Relaxed structures from a DFT study of the reaction B2H6(g) → BH3* + BH3(g) (dissociative adsorption; one BH3 stays on the Si rest atom) at an adatom and the nearest rest atom (bare Si and bare Si) on clean Si(111)-2×2 with adatoms

They can include metastable forms and reference structures, such as a clean host or a free molecule. Learned potentials proposed many of the starting structures, and made any amorphous part.

A slab (B2H18Si99), relaxed in r2SCAN+rVV10 with the first 36 atoms held:
119
Lattice="13.3149 0 0 6.6575 11.5311 0 0 0 30" pbc="T T F"
H 0 0 6
H 6.657 0 6
H 3.329 1.922 6
H 9.986 1.922 6
H 6.658 3.844 6
H 13.315 3.844 6
H 3.329 5.766 6
H 9.986 5.766 6
H 6.657 7.687 6
H 13.315 7.687 6
H 9.986 9.609 6
H 16.644 9.609 6
Si 0 0 7.49
Si 6.657 0 7.49
Si 3.329 1.922 7.49
Si 9.986 1.922 7.49
Si 6.658 3.844 7.49
Si 13.315 3.844 7.49
Si 3.329 5.766 7.49
Si 9.986 5.766 7.49
Si 6.657 7.687 7.49
Si 13.315 7.687 7.49
Si 9.986 9.609 7.49
Si 16.644 9.609 7.49
Si 2.219 0 8.275
Si 8.877 0 8.275
Si 5.548 1.922 8.275
Si 12.205 1.922 8.275
Si 2.219 3.844 8.275
Si 8.877 3.844 8.275
Si 5.548 5.766 8.275
Si 12.205 5.766 8.275
Si 8.877 7.687 8.275
Si 15.534 7.687 8.275
Si 5.548 9.609 8.275
Si 12.205 9.609 8.275
Si 2.21 0.007 10.638
Si 5.545 1.922 10.586
Si 12.215 1.922 10.64
Si 15.525 3.837 10.639
Si 8.877 3.852 10.635
Si 5.554 5.766 10.639
Si 12.207 5.77 10.586
Si 8.872 7.686 10.639
Si 15.531 7.689 10.638
Si 5.55 9.604 10.586
Si 12.212 9.61 10.638
Si 15.535 11.524 10.635
Si 4.444 0.022 11.39
Si 7.74 1.923 11.381
Si 4.444 3.822 11.39
Si 11.115 3.872 11.39
Si 14.398 5.763 11.405
Si 4.449 7.707 11.4
Si 11.107 7.668 11.398
Si 7.74 9.612 11.405
Si 17.773 11.502 11.389
Si 1.111 1.922 11.474
Si 7.769 5.768 11.454
Si 14.427 9.606 11.452
Si 4.469 0.064 13.742
Si 7.712 1.923 13.723
Si 4.47 3.781 13.743
Si 11.136 3.91 13.736
Si 17.796 11.463 13.734
Si 7.773 5.778 13.827
Si 14.342 5.758 13.764
Si 11.131 7.619 13.753
Si 17.787 7.757 13.756
Si 7.684 9.619 13.765
Si 14.432 9.597 13.824
Si 14.422 1.923 13.859
Si 10.006 1.919 14.156
Si 16.64 5.767 14.184
Si 9.983 9.607 14.184
Si 6.663 3.854 14.61
Si 13.322 11.521 14.602
Si 13.308 0.014 14.687
Si 3.329 1.922 14.669
Si 13.308 3.832 14.686
Si 9.981 5.762 14.662
Si 6.658 7.683 14.663
Si 13.315 7.694 14.661
Si 16.638 9.616 14.665
Si 9.975 1.924 16.399
Si 16.613 5.776 16.461
Si 9.953 9.614 16.46
Si 6.629 0.047 16.98
Si 6.629 3.807 16.992
Si 3.402 1.926 17.085
Si 13.206 3.954 17.101
Si 10.123 5.76 17.063
Si 13.229 7.56 17.067
Si 6.573 7.825 17.069
Si 16.778 9.629 17.069
Si 19.861 11.43 17.103
Si 8.944 0.137 17.577
Si 11.998 1.927 17.639
Si 8.949 3.719 17.56
Si 15.559 3.962 17.612
Si 5.415 5.785 17.583
Si 15.575 7.612 17.577
Si 8.92 7.774 17.578
Si 12.073 9.601 17.578
Si 8.899 11.422 17.614
Si 5.604 1.924 17.928
Si 12.189 5.774 18.189
Si 18.846 9.609 18.191
Si 9.789 1.943 18.944
Si 16.635 5.787 18.87
Si 9.982 9.596 18.87
H 7.251 1.884 19.808
B 5.93 1.83 19.945
H 5.686 0.739 20.38
H 9.036 1.922 20.49
H 5.499 2.775 20.543
H 7.915 3.594 20.778
B 7.829 2.41 20.87
H 7.677 1.838 21.903

A slab (B2H18Si99), relaxed in r2SCAN+rVV10 with the first 36 atoms held:
119
Lattice="13.3149 0 0 6.6575 11.5311 0 0 0 30" pbc="T T F"
H 0 0 6
H 6.657 0 6
H 3.329 1.922 6
H 9.986 1.922 6
H 6.658 3.844 6
H 13.315 3.844 6
H 3.329 5.766 6
H 9.986 5.766 6
H 6.657 7.687 6
H 13.315 7.687 6
H 9.986 9.609 6
H 16.644 9.609 6
Si 0 0 7.49
Si 6.657 0 7.49
Si 3.329 1.922 7.49
Si 9.986 1.922 7.49
Si 6.658 3.844 7.49
Si 13.315 3.844 7.49
Si 3.329 5.766 7.49
Si 9.986 5.766 7.49
Si 6.657 7.687 7.49
Si 13.315 7.687 7.49
Si 9.986 9.609 7.49
Si 16.644 9.609 7.49
Si 2.219 0 8.275
Si 8.877 0 8.275
Si 5.548 1.922 8.275
Si 12.205 1.922 8.275
Si 2.219 3.844 8.275
Si 8.877 3.844 8.275
Si 5.548 5.766 8.275
Si 12.205 5.766 8.275
Si 8.877 7.687 8.275
Si 15.534 7.687 8.275
Si 5.548 9.609 8.275
Si 12.205 9.609 8.275
Si 2.215 0.006 10.637
Si 5.547 1.921 10.589
Si 12.213 1.921 10.637
Si 2.215 3.837 10.637
Si 8.873 3.85 10.637
Si 5.555 5.765 10.637
Si 12.205 5.765 10.589
Si 8.873 7.681 10.637
Si 15.53 7.694 10.637
Si 5.548 9.609 10.589
Si 12.213 9.609 10.637
Si 15.53 11.524 10.637
Si 4.45 0.02 11.395
Si 7.743 1.921 11.394
Si 4.45 3.822 11.393
Si 11.108 3.864 11.394
Si 14.4 5.765 11.394
Si 4.45 7.708 11.394
Si 11.108 7.667 11.394
Si 7.743 9.609 11.394
Si 17.765 11.51 11.393
Si 1.11 1.922 11.46
Si 7.767 5.766 11.459
Si 14.424 9.609 11.46
Si 4.475 0.066 13.749
Si 7.69 1.921 13.747
Si 4.475 3.776 13.746
Si 11.133 3.91 13.747
Si 14.346 5.766 13.747
Si 11.134 7.621 13.747
Si 4.475 7.754 13.747
Si 7.69 9.61 13.747
Si 17.792 11.463 13.746
Si 1.109 1.922 13.836
Si 7.767 5.768 13.834
Si 14.423 9.61 13.836
Si 9.986 1.92 14.171
Si 3.327 5.765 14.171
Si 9.985 9.608 14.175
Si 0.004 0.007 14.656
Si 3.321 1.921 14.657
Si 13.318 3.837 14.656
Si 6.661 3.851 14.651
Si 9.979 5.766 14.656
Si 6.66 7.683 14.655
Si 13.318 7.694 14.656
Si 16.635 9.609 14.656
Si 13.317 11.525 14.658
Si 9.982 1.92 16.444
Si 16.635 5.766 16.444
Si 9.98 9.609 16.45
Si 6.582 0.127 17.061
Si 3.474 1.923 17.06
Si 6.581 3.719 17.051
Si 13.239 3.97 17.058
Si 10.13 5.767 17.056
Si 13.238 7.562 17.058
Si 6.582 7.814 17.056
Si 16.789 9.61 17.057
Si 19.896 11.405 17.058
Si 8.929 0.094 17.573
Si 12.092 1.922 17.571
Si 8.931 3.749 17.561
Si 15.586 3.938 17.573
Si 5.432 5.768 17.56
Si 15.586 7.594 17.571
Si 8.927 7.779 17.577
Si 12.091 9.609 17.573
Si 8.929 11.437 17.573
Si 5.548 1.927 18.177
Si 12.202 5.766 18.175
Si 5.546 9.608 18.175
Si 9.982 1.926 18.85
Si 3.33 5.766 18.85
Si 9.981 9.606 18.854
H 7.346 5.053 20.113
H 9.325 5.563 20.305
H 6.842 7.037 20.279
B 8.397 5.119 20.904
B 6.888 6.014 20.888
H 8.473 4.097 21.508
H 5.946 5.598 21.482
H 7.92 6.049 21.701
